Relaxed structures from a DFT study of O at the Σ7 (321)[-111] symmetric tilt grain boundary in bcc Mo

They can include metastable forms and reference structures, such as a clean host or a free molecule. Learned potentials proposed many of the starting structures, and made any amorphous part.

A periodic cell (Mo150O), relaxed in r2SCAN with the first 20 atoms held:
151
Lattice="7.2764 6.8065 0 -6.3669 6.8065 0 0 0 25.7458" pbc="T T T"
Mo -0.894 1.156 0.536
Mo -4.533 7.961 0.536
Mo -1.804 7.962 0.536
Mo 0.925 7.962 0.536
Mo 3.654 7.962 0.536
Mo -1.869 3.673 0.943
Mo 0.859 3.672 0.943
Mo 3.588 3.673 0.943
Mo -0.05 10.479 0.943
Mo 2.678 10.479 0.943
Mo 0.036 1.312 23.963
Mo -3.602 8.119 23.963
Mo -0.873 8.119 23.963
Mo 1.855 8.119 23.963
Mo 4.584 8.119 23.963
Mo -2.767 5.698 24.999
Mo -0.039 5.698 24.999
Mo 2.69 5.698 24.999
Mo 5.419 5.698 24.999
Mo 1.78 12.504 24.999
Mo -5.477 5.996 2.036
Mo -2.75 5.996 2.037
Mo -0.02 5.997 2.038
Mo 2.709 5.995 2.035
Mo 5.438 5.996 2.037
Mo -0.026 1.682 2.89
Mo -3.663 8.488 2.889
Mo -0.934 8.489 2.89
Mo 1.794 8.49 2.892
Mo 4.521 8.489 2.892
Mo -3.655 4.069 3.627
Mo -0.928 4.068 3.625
Mo 1.802 4.068 3.625
Mo -1.835 10.874 3.626
Mo 0.893 10.875 3.627
Mo -4.587 6.501 4.527
Mo -1.858 6.502 4.526
Mo 0.871 6.502 4.525
Mo 3.6 6.5 4.526
Mo 6.329 6.499 4.525
Mo -1.859 2.133 5.361
Mo 0.871 2.133 5.354
Mo -2.764 8.94 5.356
Mo -0.036 8.942 5.359
Mo 2.689 8.942 5.362
Mo -2.762 4.554 6.178
Mo -0.03 4.554 6.171
Mo 2.698 4.552 6.17
Mo -0.937 11.357 6.175
Mo 1.789 11.358 6.182
Mo -0.038 0.183 7.031
Mo -3.672 6.993 7.034
Mo -0.944 6.994 7.035
Mo 1.784 6.998 7.032
Mo 4.508 6.993 7.028
Mo -0.95 2.616 7.877
Mo 1.785 2.61 7.877
Mo -1.85 9.415 7.891
Mo 0.874 9.42 7.905
Mo 3.6 9.423 7.903
Mo -4.576 5.027 8.69
Mo -1.848 5.027 8.684
Mo 0.879 5.028 8.671
Mo 3.61 5.024 8.67
Mo -0.032 11.828 8.686
Mo -5.484 7.477 9.533
Mo 5.418 7.486 9.544
Mo -2.759 7.486 9.553
Mo -0.03 7.488 9.552
Mo 2.691 7.479 9.551
Mo -0.006 3.088 10.404
Mo 2.751 3.07 10.435
Mo -2.777 3.08 10.475
Mo -0.922 9.871 10.51
Mo 1.797 9.875 10.512
Mo 4.461 5.44 11.073
Mo -3.692 5.498 11.096
Mo -0.956 5.495 11.085
Mo 1.76 5.472 11.081
Mo 0.856 12.278 11.089
Mo 6.237 7.785 12.02
Mo -1.831 7.921 12.118
Mo 0.916 7.921 12.106
Mo 3.625 7.91 12.115
Mo -4.564 7.991 12.115
O 0.099 2.606 12.411
Mo 5.41 5.644 13.411
Mo -2.756 5.704 13.418
Mo -0.014 5.742 13.443
Mo 2.701 5.688 13.41
Mo 1.786 12.517 13.415
Mo -1.782 3.159 13.84
Mo -2.699 9.969 13.826
Mo 0.047 9.957 13.803
Mo 2.786 9.98 13.804
Mo 1.003 3.217 14.123
Mo -1.804 7.648 14.936
Mo 3.656 7.634 14.917
Mo 6.368 7.613 14.94
Mo 0.934 7.65 14.921
Mo -4.524 7.63 14.958
Mo -3.618 5.136 15.774
Mo 4.567 5.134 15.786
Mo -0.897 5.155 15.796
Mo 1.851 5.155 15.811
Mo 0.929 11.941 15.771
Mo 0.018 2.754 16.545
Mo -0.896 9.559 16.525
Mo 1.832 9.561 16.517
Mo 4.558 9.559 16.495
Mo 2.774 2.747 16.585
Mo -5.427 7.115 17.432
Mo -2.699 7.118 17.434
Mo 0.029 7.126 17.427
Mo 2.761 7.13 17.422
Mo 5.488 7.121 17.418
Mo -1.795 4.672 18.262
Mo 0.938 4.681 18.27
Mo 3.673 4.68 18.268
Mo 0.029 11.48 18.257
Mo 2.756 11.477 18.254
Mo -0.899 2.254 19.078
Mo 1.836 2.254 19.088
Mo -1.793 9.059 19.091
Mo 0.926 9.062 19.075
Mo 3.654 9.057 19.073
Mo -3.618 6.613 19.936
Mo -0.89 6.615 19.937
Mo 1.839 6.617 19.937
Mo 4.568 6.616 19.936
Mo 0.929 13.419 19.932
Mo -2.711 4.185 20.802
Mo 0.018 4.184 20.807
Mo 2.749 4.184 20.805
Mo -0.887 10.991 20.803
Mo 1.84 10.989 20.8
Mo 0.919 1.773 21.584
Mo -2.718 8.579 21.583
Mo 0.012 8.58 21.583
Mo 2.739 8.58 21.578
Mo 5.468 8.579 21.578
Mo -4.544 6.106 22.443
Mo -1.816 6.106 22.444
Mo 0.915 6.107 22.443
Mo 3.644 6.107 22.442
Mo 6.373 6.106 22.442
Mo -0.913 3.728 23.413
Mo 1.815 3.728 23.415
Mo -1.824 10.536 23.414
Mo 0.905 10.535 23.413
Mo 3.633 10.534 23.413

A periodic cell (Mo150O), relaxed in r2SCAN with the first 20 atoms held:
151
Lattice="7.2764 6.8065 0 -6.3669 6.8065 0 0 0 25.7458" pbc="T T T"
Mo -0.894 1.156 0.536
Mo -4.533 7.961 0.536
Mo -1.804 7.962 0.536
Mo 0.925 7.962 0.536
Mo 3.654 7.962 0.536
Mo -1.869 3.673 0.943
Mo 0.859 3.672 0.943
Mo 3.588 3.673 0.943
Mo -0.05 10.479 0.943
Mo 2.678 10.479 0.943
Mo 0.036 1.312 23.963
Mo -3.602 8.119 23.963
Mo -0.873 8.119 23.963
Mo 1.855 8.119 23.963
Mo 4.584 8.119 23.963
Mo -2.767 5.698 24.999
Mo -0.039 5.698 24.999
Mo 2.69 5.698 24.999
Mo 5.419 5.698 24.999
Mo 1.78 12.504 24.999
Mo -5.463 5.999 2.038
Mo -2.736 5.998 2.037
Mo -0.008 5.999 2.039
Mo 2.721 5.999 2.038
Mo 5.451 5.999 2.038
Mo -0.01 1.688 2.893
Mo -3.648 8.493 2.892
Mo -0.92 8.493 2.89
Mo 1.81 8.493 2.89
Mo 4.539 8.494 2.891
Mo -3.635 4.074 3.63
Mo -0.908 4.074 3.63
Mo 1.819 4.074 3.628
Mo -1.818 10.879 3.628
Mo 0.913 10.879 3.628
Mo -4.561 6.507 4.529
Mo -1.833 6.508 4.531
Mo 0.895 6.509 4.53
Mo 3.624 6.509 4.527
Mo 6.353 6.509 4.527
Mo -1.83 2.145 5.364
Mo 0.898 2.143 5.363
Mo -2.742 8.949 5.362
Mo -0.009 8.949 5.358
Mo 2.721 8.95 5.36
Mo -2.727 4.564 6.183
Mo 0 4.561 6.184
Mo 2.73 4.563 6.18
Mo -0.905 11.369 6.176
Mo 1.823 11.37 6.178
Mo 0.002 0.203 7.038
Mo -3.639 7.004 7.04
Mo -0.91 7.006 7.04
Mo 1.818 7.005 7.037
Mo 4.551 7.007 7.034
Mo -0.909 2.627 7.908
Mo 1.819 2.627 7.906
Mo -1.81 9.431 7.888
Mo 0.922 9.43 7.885
Mo 3.643 9.432 7.903
Mo -4.534 5.039 8.691
Mo -1.808 5.041 8.692
Mo 0.919 5.042 8.688
Mo 3.647 5.041 8.677
Mo 0.015 11.851 8.673
Mo 2.747 7.5 9.542
Mo -5.447 7.494 9.558
Mo -2.704 7.505 9.56
Mo 0.016 7.493 9.561
Mo 5.464 7.5 9.559
Mo 2.715 3.079 10.439
Mo -0.845 9.897 10.406
Mo -2.711 3.078 10.513
Mo 0.021 3.071 10.503
Mo 1.851 9.89 10.498
Mo -3.654 5.493 11.096
Mo -0.929 5.467 11.093
Mo 1.805 5.473 11.097
Mo 4.533 5.527 11.072
Mo 0.893 12.315 11.075
Mo -0.855 1.124 12.114
Mo -4.485 7.94 12.123
Mo -1.77 7.925 12.122
Mo 1.016 7.892 12.086
Mo 3.686 7.939 12.121
O -1.372 9.944 12.435
Mo -2.769 5.677 13.428
Mo -0.048 5.693 13.424
Mo 2.688 5.693 13.43
Mo 5.446 5.74 13.43
Mo 1.791 12.481 13.413
Mo -1.808 3.157 13.828
Mo 0.904 3.163 13.831
Mo 2.744 9.953 13.821
Mo 0.061 9.933 13.909
Mo -2.808 10.007 13.922
Mo -4.582 7.626 14.931
Mo -1.862 7.626 14.945
Mo 0.89 7.638 14.926
Mo 3.619 7.633 14.934
Mo 6.342 7.627 14.914
Mo -3.652 5.124 15.785
Mo -0.92 5.132 15.78
Mo 1.799 5.136 15.791
Mo 4.536 5.131 15.789
Mo 0.904 11.922 15.777
Mo -0.024 2.748 16.53
Mo 2.689 2.745 16.536
Mo -0.936 9.547 16.534
Mo 1.812 9.543 16.546
Mo 4.529 9.55 16.52
Mo -5.463 7.111 17.422
Mo -2.734 7.107 17.426
Mo -0.004 7.114 17.426
Mo 2.727 7.107 17.426
Mo 5.458 7.108 17.422
Mo -1.821 4.667 18.259
Mo 0.904 4.666 18.262
Mo 3.636 4.668 18.262
Mo 0.001 11.472 18.259
Mo 2.729 11.473 18.262
Mo -0.918 2.245 19.075
Mo 1.811 2.244 19.077
Mo -1.828 9.054 19.078
Mo 0.904 9.052 19.081
Mo 3.636 9.051 19.078
Mo -3.639 6.608 19.932
Mo -0.912 6.609 19.933
Mo 1.818 6.609 19.934
Mo 4.548 6.607 19.933
Mo 0.908 13.415 19.933
Mo -2.726 4.178 20.802
Mo 0.002 4.179 20.801
Mo 2.73 4.179 20.801
Mo -0.907 10.985 20.802
Mo 1.823 10.985 20.8
Mo 0.907 1.768 21.578
Mo -2.731 8.575 21.579
Mo -0.003 8.575 21.58
Mo 2.726 8.574 21.579
Mo 5.456 8.575 21.58
Mo -4.554 6.103 22.442
Mo -1.825 6.103 22.442
Mo 0.903 6.104 22.442
Mo 3.633 6.104 22.443
Mo 6.361 6.103 22.442
Mo -0.921 3.726 23.411
Mo 1.808 3.727 23.412
Mo -1.829 10.533 23.411
Mo 0.899 10.532 23.413
Mo 3.627 10.533 23.411

A slab (Mo150O), relaxed in r2SCAN with the first 20 atoms held:
151
Lattice="7.2764 6.8065 0 -6.3669 6.8065 0 0 0 37.22" pbc="T T F"
Mo 0.014 1.483 17.141
Mo -3.624 8.29 17.141
Mo -0.895 8.29 17.141
Mo 1.833 8.29 17.141
Mo 4.562 8.29 17.141
Mo -2.746 5.765 18.059
Mo -0.018 5.765 18.059
Mo 2.711 5.765 18.059
Mo 5.44 5.765 18.059
Mo 1.801 12.571 18.059
Mo -0.871 1.008 19.441
Mo -4.51 7.814 19.441
Mo -1.781 7.814 19.441
Mo 0.948 7.814 19.441
Mo 3.676 7.814 19.441
Mo -1.858 3.556 19.504
Mo 0.871 3.555 19.504
Mo 3.599 3.556 19.504
Mo -0.039 10.362 19.504
Mo 2.69 10.362 19.504
Mo -2.734 5.778 6.503
Mo -0.006 5.778 6.503
Mo 2.723 5.778 6.503
Mo 5.452 5.778 6.503
Mo 1.813 12.584 6.503
Mo -1.853 3.378 7.245
Mo 0.876 3.378 7.245
Mo 3.605 3.378 7.245
Mo -0.033 10.185 7.245
Mo 2.695 10.185 7.245
Mo -4.537 7.761 7.954
Mo -1.808 7.761 7.954
Mo 0.921 7.761 7.954
Mo 3.649 7.761 7.954
Mo 6.378 7.761 7.954
Mo -3.6 5.331 8.82
Mo -0.872 5.331 8.82
Mo 1.857 5.331 8.82
Mo 4.586 5.331 8.82
Mo 0.947 12.138 8.82
Mo -2.687 2.9 9.653
Mo 0.042 2.9 9.653
Mo 2.77 2.9 9.653
Mo -0.868 9.707 9.653
Mo 1.861 9.707 9.653
Mo -5.423 7.273 10.5
Mo -2.695 7.273 10.5
Mo 0.034 7.273 10.5
Mo 2.762 7.273 10.5
Mo 5.491 7.273 10.5
Mo -1.807 4.834 11.369
Mo 0.922 4.834 11.369
Mo 3.651 4.834 11.369
Mo 0.012 11.641 11.369
Mo 2.741 11.641 11.369
Mo -0.898 2.404 12.2
Mo 1.83 2.404 12.2
Mo -1.808 9.211 12.2
Mo 0.921 9.211 12.2
Mo 3.649 9.211 12.2
Mo -3.63 6.782 13.039
Mo -0.901 6.782 13.039
Mo 1.827 6.782 13.039
Mo 4.556 6.782 13.039
Mo 0.918 13.588 13.039
Mo -2.714 4.349 13.891
Mo 0.015 4.349 13.891
Mo 2.744 4.349 13.891
Mo -0.895 11.156 13.891
Mo 1.834 11.156 13.891
Mo 0.92 1.929 14.705
Mo -2.718 8.736 14.705
Mo 0.011 8.736 14.705
Mo 2.739 8.736 14.705
Mo 5.468 8.735 14.705
Mo -4.545 6.286 15.542
Mo -1.817 6.286 15.542
Mo 0.912 6.286 15.543
Mo 3.64 6.286 15.543
Mo 6.369 6.286 15.542
Mo -0.895 3.865 16.474
Mo 1.834 3.865 16.474
Mo -1.804 10.671 16.473
Mo 0.924 10.671 16.473
Mo 3.653 10.671 16.473
Mo -2.75 5.806 20.865
Mo -0.021 5.808 20.867
Mo 2.709 5.808 20.87
Mo 5.438 5.805 20.864
Mo 1.797 12.612 20.866
Mo 0.005 1.524 21.752
Mo -3.634 8.331 21.754
Mo -0.904 8.331 21.753
Mo 1.825 8.331 21.752
Mo 4.554 8.332 21.751
Mo -3.629 3.9 22.439
Mo -0.901 3.899 22.438
Mo 1.827 3.897 22.438
Mo -1.811 10.704 22.439
Mo 0.92 10.705 22.437
Mo -4.564 6.322 23.366
Mo -1.835 6.323 23.366
Mo 0.894 6.323 23.363
Mo 3.621 6.32 23.359
Mo 6.35 6.323 23.366
Mo -1.83 1.96 24.19
Mo 0.895 1.962 24.193
Mo -2.743 8.766 24.19
Mo -0.012 8.765 24.19
Mo 2.718 8.764 24.192
Mo -2.738 4.373 25.002
Mo -0.006 4.374 25.005
Mo 2.723 4.375 25.01
Mo -0.917 11.18 25.005
Mo 1.807 11.183 25.005
Mo -3.648 6.808 25.862
Mo -0.921 6.804 25.854
Mo 1.812 6.803 25.861
Mo 4.546 6.805 25.87
Mo 7.274 6.804 25.86
Mo -0.902 2.443 26.727
Mo 1.829 2.436 26.727
Mo -1.81 9.253 26.726
Mo 0.918 9.25 26.723
Mo 3.642 9.256 26.718
Mo -4.522 4.869 27.567
Mo -1.801 4.865 27.56
Mo 0.93 4.868 27.564
Mo 3.652 4.86 27.564
Mo 0.021 11.674 27.575
Mo -5.472 7.301 28.418
Mo -2.719 7.301 28.397
Mo 0.01 7.3 28.401
Mo 2.735 7.303 28.397
Mo 5.43 7.294 28.364
Mo -0.023 2.902 29.241
Mo 2.718 2.905 29.285
Mo -0.923 9.728 29.27
Mo 1.806 9.714 29.262
Mo 4.552 9.694 29.273
Mo 0.859 12.157 29.938
Mo -0.968 5.335 29.959
Mo 1.752 5.348 29.969
Mo -3.683 5.353 29.971
Mo 4.495 5.384 29.97
Mo -1.841 7.734 30.721
Mo 0.877 7.732 30.713
Mo 3.637 7.745 30.737
Mo -4.55 7.739 30.824
Mo 6.315 7.751 30.84
O 0.423 1.139 32.146

A slab (Mo150O), relaxed in r2SCAN with the first 20 atoms held:
151
Lattice="7.2764 6.8065 0 -6.3669 6.8065 0 0 0 37.22" pbc="T T F"
Mo 0.014 1.483 17.141
Mo -3.624 8.29 17.141
Mo -0.895 8.29 17.141
Mo 1.833 8.29 17.141
Mo 4.562 8.29 17.141
Mo -2.746 5.765 18.059
Mo -0.018 5.765 18.059
Mo 2.711 5.765 18.059
Mo 5.44 5.765 18.059
Mo 1.801 12.571 18.059
Mo -0.871 1.008 19.441
Mo -4.51 7.814 19.441
Mo -1.781 7.814 19.441
Mo 0.948 7.814 19.441
Mo 3.676 7.814 19.441
Mo -1.858 3.556 19.504
Mo 0.871 3.555 19.504
Mo 3.599 3.556 19.504
Mo -0.039 10.362 19.504
Mo 2.69 10.362 19.504
Mo -2.734 5.776 6.503
Mo -0.005 5.776 6.503
Mo 2.723 5.776 6.503
Mo 5.452 5.776 6.503
Mo 1.814 12.582 6.503
Mo -1.852 3.376 7.245
Mo 0.877 3.376 7.245
Mo 3.605 3.376 7.245
Mo -0.033 10.183 7.245
Mo 2.696 10.183 7.245
Mo -4.536 7.759 7.954
Mo -1.808 7.759 7.954
Mo 0.921 7.759 7.954
Mo 3.65 7.759 7.954
Mo 6.378 7.759 7.954
Mo -3.6 5.33 8.82
Mo -0.871 5.33 8.82
Mo 1.857 5.33 8.82
Mo 4.586 5.33 8.82
Mo 0.948 12.136 8.82
Mo -2.687 2.899 9.653
Mo 0.042 2.899 9.653
Mo 2.771 2.899 9.653
Mo -0.868 9.705 9.653
Mo 1.861 9.705 9.653
Mo -5.423 7.272 10.5
Mo -2.694 7.272 10.5
Mo 0.034 7.272 10.5
Mo 2.763 7.272 10.5
Mo 5.492 7.272 10.5
Mo -1.806 4.833 11.369
Mo 0.922 4.833 11.369
Mo 3.651 4.833 11.369
Mo 0.013 11.639 11.369
Mo 2.741 11.639 11.369
Mo -0.898 2.403 12.2
Mo 1.831 2.403 12.2
Mo -1.808 9.21 12.2
Mo 0.921 9.21 12.2
Mo 3.65 9.21 12.2
Mo -3.63 6.781 13.039
Mo -0.901 6.781 13.039
Mo 1.828 6.781 13.039
Mo 4.556 6.781 13.039
Mo 0.918 13.587 13.039
Mo -2.713 4.348 13.891
Mo 0.015 4.348 13.891
Mo 2.744 4.348 13.891
Mo -0.895 11.155 13.891
Mo 1.834 11.155 13.891
Mo 0.92 1.928 14.705
Mo -2.718 8.735 14.705
Mo 0.011 8.735 14.705
Mo 2.739 8.735 14.705
Mo 5.468 8.735 14.705
Mo -4.545 6.285 15.542
Mo -1.817 6.286 15.542
Mo 0.912 6.285 15.542
Mo 3.641 6.285 15.542
Mo 6.369 6.285 15.542
Mo -0.895 3.864 16.473
Mo 1.834 3.864 16.473
Mo -1.804 10.671 16.473
Mo 0.924 10.671 16.473
Mo 3.653 10.671 16.474
Mo -2.749 5.811 20.866
Mo -0.021 5.81 20.867
Mo 2.708 5.81 20.865
Mo 5.437 5.81 20.866
Mo 1.798 12.617 20.864
Mo 0.005 1.533 21.751
Mo -3.633 8.338 21.752
Mo -0.903 8.337 21.752
Mo 1.826 8.337 21.753
Mo 4.553 8.338 21.752
Mo -3.629 3.907 22.437
Mo -0.902 3.908 22.442
Mo 1.83 3.908 22.439
Mo -1.807 10.713 22.44
Mo 0.921 10.713 22.437
Mo -4.56 6.333 23.364
Mo -1.832 6.333 23.368
Mo 0.898 6.333 23.368
Mo 3.626 6.332 23.365
Mo 6.355 6.333 23.364
Mo -1.829 1.974 24.19
Mo 0.899 1.976 24.189
Mo -2.736 8.778 24.191
Mo -0.009 8.776 24.191
Mo 2.719 8.779 24.192
Mo -2.732 4.393 25.015
Mo -0.003 4.389 25.004
Mo 2.726 4.388 25.008
Mo -0.908 11.19 25.001
Mo 1.817 11.19 25.007
Mo -0.004 0.008 25.856
Mo -3.647 6.822 25.858
Mo -0.915 6.819 25.864
Mo 1.814 6.819 25.863
Mo 4.546 6.819 25.855
Mo -0.895 2.459 26.722
Mo 1.831 2.456 26.713
Mo -1.797 9.256 26.725
Mo 0.93 9.261 26.729
Mo 3.655 9.265 26.725
Mo -4.524 4.878 27.574
Mo -1.789 4.876 27.57
Mo 0.925 4.884 27.567
Mo 3.674 4.878 27.554
Mo 0.025 11.684 27.563
Mo -5.444 7.318 28.393
Mo -2.729 7.294 28.402
Mo 0.019 7.302 28.414
Mo 2.764 7.322 28.398
Mo 5.487 7.32 28.398
Mo 2.729 2.953 29.241
Mo -2.72 2.948 29.269
Mo -0.007 2.962 29.277
Mo -0.905 9.716 29.281
Mo 1.828 9.729 29.29
Mo 1.85 5.333 29.952
Mo 4.526 5.344 29.97
Mo -3.705 5.369 29.962
Mo 0.846 12.159 29.979
Mo -0.933 5.365 30.062
Mo 0.928 7.656 30.746
Mo -4.603 7.789 30.718
Mo -2 7.801 30.744
Mo 3.62 7.757 30.716
Mo 6.337 7.762 30.717
O -0.605 6.705 31.676

A slab (Mo150O), relaxed in r2SCAN with the first 20 atoms held:
151
Lattice="7.2764 6.8065 0 -6.3669 6.8065 0 0 0 37.22" pbc="T T F"
Mo 0.014 1.483 17.141
Mo -3.624 8.29 17.141
Mo -0.895 8.29 17.141
Mo 1.833 8.29 17.141
Mo 4.562 8.29 17.141
Mo -2.746 5.765 18.059
Mo -0.018 5.765 18.059
Mo 2.711 5.765 18.059
Mo 5.44 5.765 18.059
Mo 1.801 12.571 18.059
Mo -0.871 1.008 19.441
Mo -4.51 7.814 19.441
Mo -1.781 7.814 19.441
Mo 0.948 7.814 19.441
Mo 3.676 7.814 19.441
Mo -1.858 3.556 19.504
Mo 0.871 3.555 19.504
Mo 3.599 3.556 19.504
Mo -0.039 10.362 19.504
Mo 2.69 10.362 19.504
Mo -2.735 5.775 6.503
Mo -0.006 5.774 6.503
Mo 2.723 5.775 6.503
Mo 5.451 5.775 6.503
Mo 1.813 12.581 6.503
Mo -1.853 3.375 7.245
Mo 0.876 3.375 7.245
Mo 3.604 3.375 7.245
Mo -0.034 10.182 7.245
Mo 2.695 10.182 7.245
Mo -4.537 7.758 7.954
Mo -1.808 7.758 7.954
Mo 0.92 7.757 7.954
Mo 3.649 7.758 7.954
Mo 6.378 7.758 7.954
Mo -3.601 5.329 8.82
Mo -0.872 5.329 8.82
Mo 1.857 5.329 8.82
Mo 4.585 5.329 8.82
Mo 0.947 12.135 8.82
Mo -2.687 2.898 9.653
Mo 0.041 2.897 9.653
Mo 2.77 2.898 9.653
Mo -0.868 9.704 9.653
Mo 1.86 9.704 9.653
Mo -5.424 7.271 10.5
Mo -2.695 7.271 10.5
Mo 0.033 7.271 10.5
Mo 2.762 7.271 10.5
Mo 5.491 7.271 10.5
Mo -1.807 4.832 11.369
Mo 0.922 4.832 11.369
Mo 3.65 4.832 11.369
Mo 0.012 11.638 11.369
Mo 2.741 11.638 11.369
Mo -0.899 2.402 12.2
Mo 1.83 2.402 12.2
Mo -1.808 9.209 12.2
Mo 0.92 9.209 12.2
Mo 3.649 9.209 12.2
Mo -3.63 6.78 13.039
Mo -0.902 6.78 13.039
Mo 1.827 6.78 13.039
Mo 4.556 6.78 13.039
Mo 0.917 13.586 13.039
Mo -2.714 4.348 13.891
Mo 0.015 4.348 13.891
Mo 2.743 4.348 13.892
Mo -0.895 11.154 13.891
Mo 1.834 11.154 13.891
Mo 0.92 1.928 14.705
Mo -2.718 8.734 14.705
Mo 0.011 8.734 14.705
Mo 2.739 8.734 14.705
Mo 5.468 8.734 14.705
Mo -4.546 6.285 15.542
Mo -1.817 6.285 15.543
Mo 0.912 6.285 15.542
Mo 3.64 6.285 15.542
Mo 6.369 6.285 15.542
Mo -0.895 3.864 16.474
Mo 1.834 3.864 16.473
Mo -1.804 10.671 16.473
Mo 0.924 10.671 16.473
Mo 3.653 10.67 16.474
Mo -2.748 5.81 20.865
Mo -0.02 5.81 20.866
Mo 2.708 5.809 20.867
Mo 5.437 5.81 20.866
Mo 1.8 12.617 20.865
Mo 0.006 1.532 21.75
Mo -3.632 8.339 21.751
Mo -0.904 8.34 21.753
Mo 1.825 8.338 21.752
Mo 4.553 8.338 21.751
Mo -3.628 3.907 22.438
Mo -0.898 3.908 22.437
Mo 1.83 3.907 22.441
Mo -1.809 10.712 22.443
Mo 0.92 10.713 22.44
Mo -4.559 6.333 23.361
Mo -1.829 6.334 23.366
Mo 0.897 6.333 23.369
Mo 3.625 6.333 23.365
Mo 6.354 6.333 23.362
Mo -1.826 1.972 24.184
Mo 0.903 1.974 24.189
Mo -2.735 8.779 24.195
Mo -0.01 8.778 24.195
Mo 2.717 8.777 24.192
Mo -2.73 4.387 25.001
Mo -0.003 4.39 25.007
Mo 2.728 4.388 25.01
Mo -0.912 11.194 25.009
Mo 1.813 11.192 25.003
Mo -0.002 0.016 25.852
Mo -3.643 6.821 25.857
Mo -0.916 6.819 25.864
Mo 1.814 6.82 25.867
Mo 4.547 6.817 25.854
Mo -0.892 2.461 26.717
Mo 1.838 2.463 26.724
Mo -1.795 9.27 26.743
Mo 0.911 9.259 26.725
Mo 3.658 9.264 26.709
Mo -4.519 4.879 27.547
Mo -1.788 4.889 27.569
Mo 0.943 4.889 27.572
Mo 3.673 4.871 27.57
Mo 0.028 11.685 27.569
Mo -5.447 7.308 28.395
Mo -2.741 7.319 28.389
Mo 0.01 7.324 28.417
Mo 2.757 7.312 28.391
Mo 5.479 7.318 28.393
Mo 1.87 9.746 29.227
Mo -2.715 2.943 29.259
Mo -0.003 2.939 29.257
Mo 2.718 2.934 29.271
Mo -0.912 9.764 29.394
Mo -3.703 5.335 29.97
Mo -0.96 5.375 29.963
Mo 1.799 5.383 29.986
Mo 4.506 5.381 29.968
Mo 0.868 12.177 29.96
Mo -4.601 7.734 30.736
Mo 3.626 7.769 30.724
Mo 6.339 7.76 30.713
Mo 0.941 7.852 30.715
Mo -2.019 7.686 30.765
O -0.599 8.918 31.391
